Relaxed structures from a DFT study of these cases:
- bis(ethylcyclopentadienyl)ruthenium adsorbed on a full inhibitor layer of pyrrole (bound by pyrrole → C4H4N* + ½ H2; 4.0 per nm²) on bare Cu(111)
- the reaction Ru(EtCp)2 → C14H17Ru* + H* (by C-H scission; Ru(EtCp)2 = bis(ethylcyclopentadienyl)ruthenium) at a full inhibitor layer of pyrrole (bound by pyrrole → C4H4N* + ½ H2; 4.0 per nm²) on bare Cu(111)
- the reaction Ru(EtCp)2 → Ru(EtCp)* + EtCp* (Ru(EtCp)2 = bis(ethylcyclopentadienyl)ruthenium) at a full inhibitor layer of pyrrole (bound by pyrrole → C4H4N* + ½ H2; 4.0 per nm²) on bare Cu(111)
- bis(ethylcyclopentadienyl)ruthenium adsorbed on a full inhibitor layer of pyrrole (bound by pyrrole → C4H4N* + ½ H2; 4.0 per nm²), less one molecule per cell, on bare Cu(111)
- the reaction Ru(EtCp)2 → C14H17Ru* + H* (by C-H scission; Ru(EtCp)2 = bis(ethylcyclopentadienyl)ruthenium) at a full inhibitor layer of pyrrole (bound by pyrrole → C4H4N* + ½ H2; 4.0 per nm²), less one molecule per cell, on bare Cu(111)

They can include metastable forms and reference structures, such as a clean host or a free molecule. Learned potentials proposed many of the starting structures, and made any amorphous part.

A slab (C20Cu108H20N5), relaxed in r2SCAN+rVV10 with the first 54 atoms held:
153
Lattice="13.0813 0 0 -6.5407 11.3288 0 0 0 25" pbc="T T F"
Cu 2.907 0 6
Cu 7.267 0 6
Cu 11.628 0 6
Cu 0.727 1.259 6
Cu 5.087 1.259 6
Cu 9.448 1.259 6
Cu -1.454 2.518 6
Cu 2.907 2.518 6
Cu 7.267 2.518 6
Cu 0.727 3.776 6
Cu 5.087 3.776 6
Cu 9.448 3.776 6
Cu -1.454 5.035 6
Cu 2.907 5.035 6
Cu 7.267 5.035 6
Cu -3.634 6.294 6
Cu 0.727 6.294 6
Cu 5.087 6.294 6
Cu -1.454 7.553 6
Cu 2.907 7.553 6
Cu 7.267 7.553 6
Cu -3.634 8.811 6
Cu 0.727 8.811 6
Cu 5.087 8.811 6
Cu -5.814 10.07 6
Cu -1.453 10.07 6
Cu 2.907 10.07 6
Cu 1.454 0 8.056
Cu 5.814 0 8.056
Cu 10.174 0 8.056
Cu -0.727 1.259 8.056
Cu 3.634 1.259 8.056
Cu 7.994 1.259 8.056
Cu 1.454 2.518 8.056
Cu 5.814 2.518 8.056
Cu 10.174 2.518 8.056
Cu -0.727 3.776 8.056
Cu 3.634 3.776 8.056
Cu 7.994 3.776 8.056
Cu -2.907 5.035 8.056
Cu 1.454 5.035 8.056
Cu 5.814 5.035 8.056
Cu -0.727 6.294 8.056
Cu 3.634 6.294 8.056
Cu 7.994 6.294 8.056
Cu -2.907 7.553 8.056
Cu 1.454 7.553 8.056
Cu 5.814 7.553 8.056
Cu -5.087 8.811 8.056
Cu -0.727 8.811 8.056
Cu 3.634 8.811 8.056
Cu -2.907 10.07 8.056
Cu 1.454 10.07 8.056
Cu 5.814 10.07 8.056
Cu 2.176 1.232 10.077
Cu 6.527 1.228 10.097
Cu -0.015 2.503 10.088
Cu 4.355 2.486 10.076
Cu 8.734 2.498 10.1
Cu 10.888 3.745 10.136
Cu 2.17 3.766 10.068
Cu 6.531 3.782 10.069
Cu -0.006 5.028 10.133
Cu 8.684 5.019 10.115
Cu 4.355 5.056 10.085
Cu -2.182 6.251 10.08
Cu 2.151 6.296 10.124
Cu 6.526 6.289 10.093
Cu -4.351 7.54 10.05
Cu 0.002 7.518 10.093
Cu -2.166 8.808 10.085
Cu 2.19 8.811 10.1
Cu 6.523 8.807 10.069
Cu -4.356 10.061 10.074
Cu -0.002 10.07 10.119
Cu 4.345 10.054 10.141
Cu 6.495 11.316 10.119
Cu 8.707 0.019 10.176
Cu 10.893 1.223 10.169
Cu 4.36 7.535 10.156
Cu -2.168 11.308 10.15
Cu 7.218 2.534 12.017
Cu 5.029 3.739 12.034
Cu 7.334 7.574 12.029
Cu 0.761 1.214 12.106
Cu 2.869 2.5 12.093
Cu 0.758 3.741 12.105
Cu 9.359 3.85 12.145
Cu 2.914 5.002 12.074
Cu -3.636 6.311 12.09
Cu -1.488 7.503 12.065
Cu 5.175 8.736 12.149
Cu -3.631 8.792 12.099
Cu 0.713 8.755 12.06
Cu 2.834 10.047 12.146
Cu -5.758 10.058 12.084
Cu -3.642 11.305 12.141
Cu 7.243 0.014 12.219
Cu 5.031 1.301 12.186
Cu -1.359 2.484 12.159
Cu -1.477 5.003 12.169
Cu 7.203 5.04 12.188
Cu 2.916 7.523 12.172
Cu -1.477 9.971 12.201
Cu 9.437 1.321 12.253
Cu 0.715 6.259 12.251
Cu 5.102 6.265 12.251
Cu 5.109 11.254 12.275
N 6.19 5.596 13.917
N 6.593 0.032 14.127
N 9.874 2.154 14.066
N 4.575 10.405 14.063
N 0.687 6.213 14.168
C 5.751 1.109 14.312
C 11.231 2.335 14.278
C 9.296 3.392 14.276
H 4.767 4.039 14.333
C 5.166 9.178 14.297
C -0.727 10.239 14.314
C 3.22 10.215 14.276
H 11.863 1.468 14.421
H 6.158 2.105 14.424
H 8.223 3.484 14.411
H 7.681 7.083 14.354
H 6.24 9.112 14.416
H -0.261 9.267 14.431
H 2.565 11.069 14.389
C 4.446 0.68 14.619
C -1.57 3.673 14.63
C 10.276 4.347 14.626
H 2.505 5.153 14.559
H -1.135 7.249 14.585
C -2.054 10.594 14.621
C 5.542 4.682 14.736
C 4.201 8.219 14.674
C 2.961 8.88 14.659
C 7.049 6.297 14.751
H 3.611 1.305 14.9
H -0.614 4.071 14.943
H -2.993 5.364 14.934
H -2.85 9.922 14.907
C 1.64 5.649 14.982
C -0.25 6.78 14.997
H 4.395 7.208 15.002
H 2.013 8.469 14.981
C 5.98 4.802 16.036
C 6.95 5.834 16.044
C 1.317 5.858 16.31
C 0.102 6.584 16.321
H 5.636 4.226 16.881
H 7.503 6.199 16.896
H 1.89 5.534 17.165
H -0.449 6.918 17.186

A slab (C34Cu108H38N5Ru), relaxed in r2SCAN+rVV10 with the first 54 atoms held:
186
Lattice="13.0813 0 0 -6.5407 11.3288 0 0 0 27.5" pbc="T T F"
Cu 2.907 0 6
Cu 7.267 0 6
Cu 11.628 0 6
Cu 0.727 1.259 6
Cu 5.087 1.259 6
Cu 9.448 1.259 6
Cu -1.454 2.518 6
Cu 2.907 2.518 6
Cu 7.267 2.518 6
Cu 0.727 3.776 6
Cu 5.087 3.776 6
Cu 9.448 3.776 6
Cu -1.454 5.035 6
Cu 2.907 5.035 6
Cu 7.267 5.035 6
Cu -3.634 6.294 6
Cu 0.727 6.294 6
Cu 5.087 6.294 6
Cu -1.454 7.553 6
Cu 2.907 7.553 6
Cu 7.267 7.553 6
Cu -3.634 8.811 6
Cu 0.727 8.811 6
Cu 5.087 8.811 6
Cu -5.814 10.07 6
Cu -1.453 10.07 6
Cu 2.907 10.07 6
Cu 1.454 0 8.055
Cu 5.814 0 8.055
Cu 10.174 0 8.055
Cu -0.727 1.259 8.055
Cu 3.634 1.259 8.055
Cu 7.994 1.259 8.055
Cu 1.454 2.518 8.055
Cu 5.814 2.518 8.055
Cu 10.174 2.518 8.055
Cu -0.727 3.776 8.055
Cu 3.634 3.776 8.055
Cu 7.994 3.776 8.055
Cu -2.907 5.035 8.055
Cu 1.454 5.035 8.055
Cu 5.814 5.035 8.055
Cu -0.727 6.294 8.055
Cu 3.634 6.294 8.055
Cu 7.994 6.294 8.055
Cu -2.907 7.553 8.055
Cu 1.454 7.553 8.055
Cu 5.814 7.553 8.055
Cu -5.087 8.811 8.055
Cu -0.727 8.811 8.055
Cu 3.634 8.811 8.055
Cu -2.907 10.07 8.055
Cu 1.454 10.07 8.055
Cu 5.814 10.07 8.055
Cu 4.351 0.001 10.116
Cu 2.186 1.238 10.122
Cu 10.912 1.251 10.146
Cu -0.025 2.502 10.106
Cu 4.354 2.484 10.117
Cu 8.692 2.51 10.075
Cu 2.174 3.747 10.074
Cu 6.547 3.747 10.088
Cu 10.915 3.748 10.114
Cu -0.01 5.044 10.136
Cu 4.355 5.022 10.064
Cu 8.716 5.053 10.116
Cu -2.202 6.25 10.132
Cu 2.173 6.29 10.095
Cu 6.524 6.269 10.065
Cu 0.014 7.528 10.074
Cu 8.718 7.537 10.093
Cu -2.203 8.785 10.083
Cu 2.195 8.793 10.118
Cu 6.516 8.8 10.065
Cu -4.344 10.04 10.116
Cu -0.012 10.068 10.055
Cu 4.355 10.067 10.127
Cu 2.176 11.31 10.087
Cu 6.512 11.317 10.097
Cu 6.509 1.266 10.155
Cu 4.322 7.559 10.158
Cu 9.444 3.787 12.04
Cu 2.925 4.994 12.043
Cu -1.397 7.516 12.042
Cu 7.204 7.519 12.033
Cu 0.695 8.845 12.045
Cu 7.268 10.03 12.048
Cu 0.721 1.235 12.09
Cu 9.407 1.264 12.053
Cu 0.736 3.747 12.072
Cu 5.091 3.786 12.065
Cu 7.235 5.03 12.103
Cu 5.07 6.266 12.109
Cu -1.447 10.014 12.062
Cu 0.708 11.305 12.103
Cu 11.623 0.006 12.214
Cu 2.884 2.546 12.167
Cu -1.45 4.994 12.231
Cu 0.751 6.268 12.201
Cu -3.641 8.743 12.195
Cu 5.097 8.766 12.184
Cu 2.865 10.06 12.161
Cu -3.675 11.238 12.176
Cu 5.078 1.199 12.271
Cu 7.223 2.517 12.257
Cu 11.605 2.511 12.282
Cu 9.443 6.286 12.256
Cu 2.879 7.54 12.285
N 1.89 6.884 13.947
N 4.132 1.193 14.039
N -3.674 7.444 13.951
N 4.814 10.547 13.992
H 8.673 2.549 14.053
H 7.963 5.1 14.248
C 7.645 2.841 14.268
H 4.059 3.299 14.345
H -1.579 7.682 14.348
H 2.729 10.884 14.315
C 3.258 0.187 14.4
H -0.409 1.994 14.444
C 3.494 2.376 14.353
H -0.348 4.738 14.408
H 3.223 5.268 14.377
H 7.31 7.383 14.392
H 0.433 8.404 14.352
H 6.748 9.708 14.351
H -2.945 10.485 14.444
C 5.681 9.612 14.506
C 3.572 10.231 14.503
H 6.762 0.164 14.6
C -1.239 2.667 14.61
C -1.214 4.106 14.58
C 7.458 4.242 14.682
C 2.4 5.872 14.739
C 0.926 7.51 14.716
C -2.585 7.818 14.72
C 8.3 7.63 14.758
C 2.101 0.732 14.988
C 2.25 2.124 14.957
C -2.395 4.517 15.204
C 10.66 2.324 15.276
H 1.569 2.874 15.332
H 1.278 0.171 15.405
C 7.03 2.103 15.382
H -2.741 5.521 15.388
C 5.005 8.746 15.372
C 3.664 9.146 15.376
H 10.296 1.335 15.514
C 7.068 0.62 15.558
N 9.974 3.44 15.635
C 6.434 4.324 15.645
H 8.102 0.303 15.723
C 0.819 6.9 15.95
H 5.445 7.939 15.94
H 2.852 8.695 15.925
H 5.922 5.219 15.969
C 1.769 5.851 15.966
C -4.407 8.119 15.992
C -2.994 8.234 15.97
C 6.181 2.986 16.088
H 5.138 0.296 16.497
C 6.193 0.08 16.679
H 0.141 7.179 16.743
H 5.441 2.697 16.82
Ru 8.159 3.661 16.824
H 1.97 5.166 16.777
H 8.011 8.374 16.806
H -2.356 8.584 16.768
H -0.236 10.326 16.756
H -1.03 4.179 17.275
H 6.475 0.516 17.641
H -3.096 5.683 17.893
H 10.918 2.029 17.957
C 9.275 4.934 18.211
H 7.352 6.063 18.2
C -0.983 3.801 18.296
H -0.05 3.244 18.402
C 7.876 5.136 18.377
C 10.914 2.9 18.619
C 9.571 3.563 18.551
C 7.293 3.899 18.794
C 8.344 2.928 18.887
H 6.25 3.728 19.014
H -0.94 4.655 18.977
H 8.239 1.898 19.193
H 11.022 2.505 19.636
